Relaxed structures from a DFT study of the reaction HfCl4 → HfCl3* + Cl* (dissociative adsorption) on bare MgO(100)

They can include metastable forms and reference structures, such as a clean host or a free molecule. Learned potentials proposed many of the starting structures, and made any amorphous part.

A slab (48 Mg and 48 O atoms), relaxed in r2SCAN+rVV10 with the first 32 atoms held:
96
Lattice="11.8655 0 0 0 11.8655 0 0 0 22.5" pbc="T T F"
O 1.464 1.476 6
O 4.431 1.476 6
O 7.397 1.476 6
O 10.364 1.476 6
Mg 2.948 2.96 6.04
Mg 5.915 2.96 6.04
Mg 8.881 2.96 6.04
Mg 11.847 2.96 6.04
O 1.464 4.442 6
O 4.431 4.442 6
O 7.397 4.442 6
O 10.364 4.442 6
Mg 2.948 5.926 6.04
Mg 5.915 5.926 6.04
Mg 8.881 5.926 6.04
Mg 11.847 5.926 6.04
O 1.464 7.408 6
O 4.431 7.408 6
O 7.397 7.408 6
O 10.364 7.408 6
Mg 2.948 8.892 6.04
Mg 5.915 8.892 6.04
Mg 8.881 8.892 6.04
Mg 11.847 8.892 6.04
O 1.464 10.375 6
O 4.431 10.375 6
O 7.397 10.375 6
O 10.364 10.375 6
Mg 2.948 11.859 6.04
Mg 5.915 11.859 6.04
Mg 8.881 11.859 6.04
Mg 11.847 11.859 6.04
Mg 1.465 1.476 8.12
Mg 4.431 1.476 8.12
Mg 7.398 1.476 8.121
Mg 10.364 1.476 8.121
O 2.948 2.959 8.121
O 5.914 2.959 8.12
O 8.881 2.959 8.121
O 11.847 2.959 8.121
Mg 1.464 4.442 8.121
Mg 4.431 4.442 8.121
Mg 7.397 4.442 8.12
Mg 10.364 4.443 8.121
O 2.948 5.925 8.121
O 5.914 5.926 8.12
O 8.88 5.925 8.12
O 11.847 5.925 8.12
Mg 1.465 7.409 8.121
Mg 4.431 7.409 8.121
Mg 7.397 7.409 8.12
Mg 10.364 7.409 8.121
O 2.948 8.892 8.12
O 5.914 8.892 8.12
O 8.881 8.892 8.12
O 11.847 8.892 8.12
Mg 1.465 10.375 8.12
Mg 4.431 10.375 8.12
Mg 7.397 10.375 8.121
Mg 10.364 10.375 8.121
O 2.948 11.858 8.12
O 5.914 11.858 8.121
O 8.881 11.858 8.121
O 11.847 11.858 8.12
O 1.465 1.476 10.241
O 4.431 1.476 10.241
O 7.397 1.476 10.241
O 10.364 1.476 10.241
Mg 2.948 2.959 10.201
Mg 5.915 2.959 10.201
Mg 8.881 2.959 10.201
Mg 11.847 2.958 10.201
O 1.465 4.442 10.241
O 4.431 4.442 10.241
O 7.397 4.442 10.241
O 10.364 4.443 10.241
Mg 2.948 5.926 10.201
Mg 5.914 5.926 10.201
Mg 8.88 5.925 10.201
Mg 11.847 5.925 10.201
O 1.464 7.409 10.241
O 4.431 7.409 10.241
O 7.398 7.409 10.241
O 10.364 7.409 10.241
Mg 2.948 8.892 10.201
Mg 5.915 8.893 10.201
Mg 8.881 8.891 10.201
Mg 11.847 8.892 10.201
O 1.465 10.375 10.241
O 4.431 10.375 10.241
O 7.398 10.375 10.241
O 10.364 10.375 10.241
Mg 2.948 11.858 10.201
Mg 5.914 11.859 10.201
Mg 8.881 11.858 10.201
Mg 11.848 11.858 10.201

A slab (4 Cl, 1 Hf, 48 Mg and 48 O atoms), relaxed in r2SCAN+rVV10 with the first 32 atoms held:
101
Lattice="11.8655 0 0 0 11.8655 0 0 0 22.5" pbc="T T F"
O 1.464 1.476 6
O 4.431 1.476 6
O 7.397 1.476 6
O 10.364 1.476 6
Mg 2.948 2.96 6.04
Mg 5.915 2.96 6.04
Mg 8.881 2.96 6.04
Mg 11.847 2.96 6.04
O 1.464 4.442 6
O 4.431 4.442 6
O 7.397 4.442 6
O 10.364 4.442 6
Mg 2.948 5.926 6.04
Mg 5.915 5.926 6.04
Mg 8.881 5.926 6.04
Mg 11.847 5.926 6.04
O 1.464 7.408 6
O 4.431 7.408 6
O 7.397 7.408 6
O 10.364 7.408 6
Mg 2.948 8.892 6.04
Mg 5.915 8.892 6.04
Mg 8.881 8.892 6.04
Mg 11.847 8.892 6.04
O 1.464 10.375 6
O 4.431 10.375 6
O 7.397 10.375 6
O 10.364 10.375 6
Mg 2.948 11.859 6.04
Mg 5.915 11.859 6.04
Mg 8.881 11.859 6.04
Mg 11.847 11.859 6.04
Mg 7.397 4.442 8.039
Mg 1.465 1.473 8.118
Mg 4.422 1.467 8.116
Mg 7.398 1.479 8.142
Mg 10.373 1.467 8.117
O 2.95 2.959 8.115
O 11.845 2.959 8.115
Mg 1.465 4.442 8.115
Mg 4.434 4.442 8.142
Mg 10.361 4.443 8.142
O 2.95 5.926 8.115
O 11.845 5.926 8.115
Mg 1.465 7.411 8.118
Mg 4.422 7.418 8.117
Mg 7.397 7.406 8.142
Mg 10.373 7.418 8.116
O 2.944 8.896 8.108
O 5.914 8.89 8.115
O 8.881 8.89 8.115
O 11.851 8.896 8.108
Mg 1.465 10.375 8.111
Mg 4.428 10.375 8.118
Mg 7.397 10.375 8.115
Mg 10.367 10.375 8.118
O 2.944 11.854 8.109
O 5.914 11.86 8.115
O 8.881 11.86 8.115
O 11.851 11.854 8.109
O 5.939 2.984 8.164
O 8.856 2.983 8.164
O 5.939 5.902 8.164
O 8.856 5.901 8.164
O 4.397 1.441 10.2
O 10.399 1.441 10.2
O 1.465 1.476 10.23
O 7.397 1.485 10.217
Mg 2.931 2.956 10.206
Mg 11.864 2.956 10.205
O 1.465 4.443 10.23
O 4.441 4.443 10.216
O 10.355 4.443 10.216
Mg 2.931 5.929 10.205
Mg 11.863 5.928 10.205
O 1.464 7.409 10.229
O 4.396 7.443 10.201
O 7.397 7.399 10.216
O 10.398 7.444 10.2
Mg 2.941 8.899 10.197
Mg 5.911 8.909 10.205
Mg 8.884 8.907 10.205
Mg 11.854 8.899 10.197
O 1.465 10.375 10.228
O 4.431 10.375 10.229
O 7.397 10.375 10.23
O 10.364 10.375 10.229
Mg 5.911 11.842 10.205
Mg 8.884 11.841 10.205
Mg 2.941 11.851 10.197
Mg 11.855 11.851 10.197
Mg 5.807 2.851 10.286
Mg 8.988 2.851 10.287
Mg 5.806 6.034 10.287
Mg 8.989 6.033 10.285
O 7.399 4.442 10.751
Hf 7.399 4.442 12.667
Cl 5.703 2.749 13.016
Cl 9.095 2.749 13.015
Cl 5.705 6.137 13.014
Cl 9.092 6.137 13.017

A slab (4 Cl, 1 Hf, 48 Mg and 48 O atoms), relaxed in r2SCAN+rVV10 with the first 32 atoms held:
101
Lattice="11.8655 0 0 0 11.8655 0 0 0 22.5" pbc="T T F"
O 1.464 1.476 6
O 4.431 1.476 6
O 7.397 1.476 6
O 10.364 1.476 6
Mg 2.948 2.96 6.04
Mg 5.915 2.96 6.04
Mg 8.881 2.96 6.04
Mg 11.847 2.96 6.04
O 1.464 4.442 6
O 4.431 4.442 6
O 7.397 4.442 6
O 10.364 4.442 6
Mg 2.948 5.926 6.04
Mg 5.915 5.926 6.04
Mg 8.881 5.926 6.04
Mg 11.847 5.926 6.04
O 1.464 7.408 6
O 4.431 7.408 6
O 7.397 7.408 6
O 10.364 7.408 6
Mg 2.948 8.892 6.04
Mg 5.915 8.892 6.04
Mg 8.881 8.892 6.04
Mg 11.847 8.892 6.04
O 1.464 10.375 6
O 4.431 10.375 6
O 7.397 10.375 6
O 10.364 10.375 6
Mg 2.948 11.859 6.04
Mg 5.915 11.859 6.04
Mg 8.881 11.859 6.04
Mg 11.847 11.859 6.04
Mg 7.398 4.442 8.039
Mg 1.465 1.473 8.118
Mg 4.422 1.467 8.116
Mg 7.397 1.479 8.142
Mg 10.373 1.467 8.117
O 2.95 2.959 8.115
O 11.845 2.959 8.115
Mg 1.465 4.442 8.115
Mg 4.434 4.442 8.142
Mg 10.361 4.442 8.142
O 2.95 5.926 8.115
O 11.845 5.926 8.115
Mg 1.464 7.411 8.118
Mg 4.422 7.418 8.117
Mg 7.397 7.406 8.142
Mg 10.374 7.418 8.117
O 2.944 8.896 8.108
O 5.914 8.89 8.115
O 8.881 8.89 8.115
O 11.851 8.896 8.109
Mg 1.465 10.375 8.11
Mg 4.428 10.375 8.117
Mg 7.397 10.375 8.115
Mg 10.367 10.375 8.118
O 2.944 11.854 8.109
O 5.914 11.86 8.115
O 8.881 11.861 8.115
O 11.851 11.854 8.109
O 5.939 2.984 8.164
O 8.856 2.984 8.164
O 5.938 5.901 8.164
O 8.856 5.901 8.164
O 4.396 1.441 10.2
O 10.398 1.441 10.201
O 1.465 1.476 10.23
O 7.397 1.485 10.217
Mg 2.932 2.956 10.205
Mg 11.864 2.956 10.206
O 1.465 4.442 10.23
O 4.44 4.443 10.217
O 10.355 4.443 10.217
Mg 2.931 5.929 10.206
Mg 11.863 5.929 10.206
O 1.464 7.409 10.23
O 4.396 7.443 10.201
O 7.397 7.399 10.217
O 10.398 7.444 10.201
Mg 2.941 8.899 10.197
Mg 5.911 8.909 10.205
Mg 8.884 8.908 10.206
Mg 11.854 8.899 10.197
O 1.465 10.375 10.229
O 4.431 10.375 10.23
O 7.398 10.375 10.23
O 10.364 10.375 10.23
Mg 5.911 11.842 10.205
Mg 8.884 11.841 10.206
Mg 2.941 11.851 10.197
Mg 11.854 11.851 10.197
Mg 5.806 2.851 10.286
Mg 8.989 2.851 10.287
Mg 5.806 6.034 10.286
Mg 8.989 6.034 10.286
O 7.398 4.442 10.751
Hf 7.398 4.443 12.667
Cl 5.705 2.747 13.015
Cl 9.092 2.748 13.015
Cl 5.703 6.137 13.015
Cl 9.093 6.136 13.017
